Relaxed structures from a DFT study of the aqueous cleavage of the Sc-O bond of ScF2(H2O)-OSc(OH)2(H2O) (a cluster model of Sc2O3) by HF with H3O⁺; 3 further explicit waters, its parts already together

They can include metastable forms and fragments. Learned potentials proposed many of the starting structures.

The reactants' complex (3 F, 16 H, 9 O and 2 Sc atoms, charge +1, singlet), relaxed in B3LYP-D4 in a continuum of water:
30
pbc="F F F"
O -1.084 -2.829 1.67
Sc -0.783 -0.989 1.172
O -2.474 -0.465 2.518
O 0.643 -0.449 2.756
O 0.88 -1.256 -0.072
Sc 2.396 0.042 -0.516
O 1.682 -0.215 -2.586
F 4.1 -0.672 -0.969
F 2.695 0.432 1.389
F -0.393 2.501 -1.217
O -0.834 1.201 0.925
O -2.044 -0.968 -0.603
O 2.053 2.124 -0.898
O -0.915 0.405 -2.584
H -1.734 -3.297 2.211
H -3.106 -1.137 2.817
H 1.487 -0.097 2.369
H 0.893 -1.143 3.386
H 2.155 0.237 -3.303
H 0.711 -0.021 -2.715
H -0.683 1.729 0.081
H 0.729 -1.938 -0.746
H -1.41 0.573 -3.4
H -0.578 1.772 1.665
H -1.682 -0.492 -1.406
H -2.401 -1.814 -0.916
H 1.069 2.35 -1.06
H 2.384 2.762 -0.245
H -0.782 1.293 -2.135
H -2.974 0.361 2.41

The products' complex (3 F, 16 H, 9 O and 2 Sc atoms, charge +1, singlet), relaxed in B3LYP-D4 in a continuum of water:
30
pbc="F F F"
O -1.59 1.825 2.56
Sc -1.009 0.213 1.66
O -0.853 -0.78 3.663
O -2.911 -0.91 1.56
O -0.09 -1.778 1.088
Sc 1.921 -0.309 -2.097
O 1.331 0.463 -4.127
F 3.617 0.618 -2.159
F 2.396 -1.968 -2.965
F 2.088 -0.9 -0.19
O -1.26 0.731 -0.28
O 1.128 0.738 1.681
O 0.949 1.602 -1.44
O -0.215 -0.981 -1.985
H -1.618 2.083 3.49
H -0.762 -0.253 4.473
H -3.415 -1.085 2.372
H -3.562 -0.68 0.877
H 1.17 1.416 -4.216
H 1.872 0.213 -4.894
H -2.048 1.217 -0.562
H 0.721 -1.665 0.539
H -0.7 -1.038 -2.822
H 0.097 1.425 -0.939
H 1.659 0.267 0.993
H 1.349 1.68 1.609
H -0.675 -2.369 0.588
H 1.481 2.197 -0.89
H -0.761 -0.399 -1.372
H -0.308 -1.573 3.786

An intermediate (3 F, 16 H, 9 O and 2 Sc atoms, charge +1, singlet), relaxed in B3LYP-D4 in a continuum of water:
30
pbc="F F F"
O -0.989 -2.989 1.546
Sc -0.866 -1.095 1.201
O -2.432 -0.797 2.757
O 0.7 -0.579 2.664
O 0.638 -1.047 -0.219
Sc 1.938 0.512 -0.74
O 1.236 0.188 -2.861
F 3.49 -0.541 -1.242
F 2.354 0.793 1.176
F 0.443 1.911 -0.757
O -1.12 1.126 1.173
O -2.332 -0.975 -0.422
O 3.152 2.271 -1.417
O -1.422 0.725 -2.297
H -1.527 -3.542 2.128
H -2.972 -1.542 3.064
H 1.412 -0.044 2.217
H 1.146 -1.321 3.102
H 1.519 -0.619 -3.318
H 0.257 0.231 -2.948
H -0.962 1.609 1.999
H 0.506 -1.672 -0.948
H -0.913 1.366 -1.751
H -0.543 1.55 0.485
H -2.073 -0.365 -1.169
H -2.615 -1.809 -0.83
H 2.897 3.176 -1.178
H 4.122 2.243 -1.377
H -2.043 1.25 -2.825
H -3.001 -0.012 2.786

An intermediate (3 F, 16 H, 9 O and 2 Sc atoms, charge +1, singlet), relaxed in B3LYP-D4 in a continuum of water:
30
pbc="F F F"
O -1.723 -1.07 1.051
Sc 0.15 -1.276 0.448
O 2.096 -1.443 -0.694
O 0.691 -3.148 1.43
O -0.221 0.44 -0.977
Sc -0.926 2.604 -0.123
O -2.62 1.304 0.45
F -1.609 2.812 -1.93
F -1.645 4.239 0.596
F 0.964 3.061 -0.481
O -0.498 -2.628 -1.207
O 1.056 -0.184 1.826
O -0.247 2.032 1.905
O 2.18 1.115 -1.808
H -2.404 -1.757 1.044
H 2.373 -0.589 -1.097
H 0.835 -3.173 2.39
H 0.258 -3.984 1.191
H -2.345 0.356 0.694
H 2.395 1.344 -2.725
H 0.074 -2.789 -1.974
H -0.899 0.189 -1.63
H 1.967 1.963 -1.35
H -1.407 -2.586 -1.547
H -3.347 1.225 -0.187
H 2.014 -0.058 1.866
H 0.3 1.176 1.944
H -0.931 1.95 2.587
H 0.609 0.64 -1.502
H 2.859 -1.765 -0.188
